Relaxed structures from a DFT study of the aqueous cleavage of the Si-N bond of Si(OSi(OH)3)(OH)2-NHSiH3 (a cluster model of nitride with silica on it) by F⁻; 3 further explicit waters

They can include metastable forms and fragments. Learned potentials proposed many of the starting structures.

The reactants' complex (1 F, 15 H, 1 N, 9 O and 3 Si atoms, charge -1, singlet), relaxed in B3LYP-D4 in a continuum of water:
29
pbc="F F F"
O 1.485 1.274 -2.176
Si 1.771 0.503 -0.773
O 3.189 -0.279 -1.031
O 1.978 1.495 0.507
O 0.551 -0.533 -0.48
Si -0.497 -1.295 0.521
O -1.969 -0.605 0.384
O 0.008 -1.25 2.078
N -0.489 -2.921 -0.008
Si 0.365 -3.582 -1.362
F -2.07 1.865 -0.227
O -0.579 0.961 3.511
O -1.042 2.008 -2.587
O -0.283 2.65 1.401
H 0.541 1.545 -2.365
H 3.62 -0.707 -0.278
H 1.175 1.966 0.857
H -2.026 0.372 0.148
H -0.234 -0.456 2.625
H -1.018 -3.592 0.548
H -0.007 -5.014 -1.469
H 1.84 -3.486 -1.211
H 0.011 -2.895 -2.631
H -0.518 1.656 2.807
H -1.502 0.977 3.803
H -1.478 1.949 -1.687
H -1.513 1.368 -3.142
H -1.011 2.408 0.747
H -0.3 3.614 1.491

The products' complex (1 F, 15 H, 1 N, 9 O and 3 Si atoms, charge -1, singlet), relaxed in B3LYP-D4 in a continuum of water:
29
pbc="F F F"
O -1.567 -1.362 0.143
Si -0.651 -1.849 -1.118
O 0.208 -3.202 -0.815
O -1.648 -2.275 -2.343
O 0.35 -0.64 -1.58
Si 1.458 0.429 -1.004
O 0.876 1.946 -1.172
O 1.955 0.026 0.446
N -1.547 2.053 0.149
Si -2.85 1.621 -0.93
F 2.672 0.384 -2.082
O -0.151 -0.133 2.081
O 2.307 -2.587 0.769
O 3.218 1.773 2.02
H -1.107 -0.943 0.918
H 0.998 -3.08 -0.221
H -2.309 -1.628 -2.633
H -0.005 2.093 -0.713
H 2.128 -2.797 1.698
H -1.31 1.37 0.875
H -3.317 2.887 -1.546
H -2.356 0.721 -1.998
H -3.997 0.959 -0.256
H 0.702 -0.064 1.562
H 0.052 -0.689 2.847
H -1.657 2.963 0.6
H 2.232 -1.588 0.705
H 2.743 1.135 1.417
H 2.574 2.478 2.183

An intermediate (1 F, 15 H, 1 N, 9 O and 3 Si atoms, charge -1, singlet), relaxed in B3LYP-D4 in a continuum of water:
29
pbc="F F F"
O -1.536 -3.026 0.219
Si -0.112 -2.226 0.042
O 0.951 -3.001 1.032
O 0.319 -2.39 -1.537
O -0.225 -0.689 0.488
Si -0.195 0.972 0.055
O -1.19 0.687 -1.292
O 1.501 0.901 -0.19
N -0.843 1.498 1.575
Si -1.16 3.111 2.082
F -0.118 2.68 -0.429
O 2.339 -0.699 -2.251
O -3.173 -1.189 -1.048
O 2.87 -1.01 1.299
H -2.271 -2.53 -0.216
H 1.73 -2.428 1.232
H 1.058 -1.819 -1.866
H -1.407 1.492 -1.783
H 1.894 1.771 -0.354
H -1.055 0.76 2.243
H 0.047 3.978 2.143
H -1.713 3.033 3.464
H -2.167 3.822 1.249
H 2.091 -0.043 -1.554
H 2.172 -0.248 -3.092
H -2.487 -0.485 -1.176
H -3.44 -1.444 -1.943
H 3.695 -1.184 0.822
H 2.424 -0.296 0.784

An intermediate (1 F, 15 H, 1 N, 9 O and 3 Si atoms, charge -1, singlet), relaxed in B3LYP-D4 in a continuum of water:
29
pbc="F F F"
O -1.068 -0.488 -2.807
Si -0.818 0.578 -1.562
O -2.069 1.661 -1.678
O 0.58 1.326 -1.613
O -1.027 -0.25 -0.148
Si -0.222 -1.134 0.985
O -1.121 -1.865 2.182
O 1.445 -1.109 1.045
N -0.165 0.46 2.145
Si -1.686 1.404 2.299
F -0.22 -2.578 0.024
O 2.603 -0.27 -2.146
O 1.567 2.233 0.633
O 0.919 -2.427 -2.518
H -0.422 -1.233 -2.834
H -2.967 1.303 -1.625
H 1.851 0.37 -1.929
H -1.377 -2.777 1.983
H 0.553 1.091 1.729
H 0.2 0.191 3.066
H -1.663 2.457 1.268
H -2.854 0.519 2.146
H -1.692 2.015 3.649
H 1.871 -1.821 0.548
H 3.101 -0.358 -1.319
H 1.287 3.155 0.723
H 1.177 1.924 -0.249
H 0.601 -2.637 -1.618
H 1.615 -1.737 -2.379

A reactant or product on its own (9 H, 1 N, 6 O and 3 Si atoms, singlet), relaxed in B3LYP-D4 in a continuum of water:
19
pbc="F F F"
O -2.575 -1.842 -0.08
Si -1.36 -1.075 -0.852
O -0.64 -1.98 -2.007
O -1.985 0.238 -1.595
O -0.277 -0.688 0.29
Si 0.19 0.273 1.528
O 0.645 -0.624 2.82
O -1.072 1.108 2.158
N 1.421 1.245 0.867
Si 2.025 1.239 -0.762
H -3.312 -2.202 -0.596
H -0.121 -2.755 -1.745
H -1.404 0.783 -2.149
H 1.427 -1.189 2.734
H -1.462 1.815 1.622
H 1.875 1.906 1.5
H 2.972 2.371 -0.892
H 2.731 -0.025 -1.098
H 0.921 1.402 -1.743

A reactant or product on its own (1 F, 5 H, 6 O and 2 Si atoms, singlet), relaxed in B3LYP-D4 in a continuum of water:
14
pbc="F F F"
O -1.373 -2.008 1.056
Si -1.193 -0.834 -0.059
O -0.459 -1.336 -1.431
O -2.723 -0.322 -0.278
O -0.245 0.373 0.488
Si 1.176 1.127 0.499
O 1.483 1.993 -0.837
O 2.341 0.025 0.709
F 1.125 2.13 1.755
H -0.593 -2.498 1.358
H -0.848 -2.066 -1.935
H -2.898 0.391 -0.91
H 0.929 2.752 -1.075
H 3.277 0.275 0.66
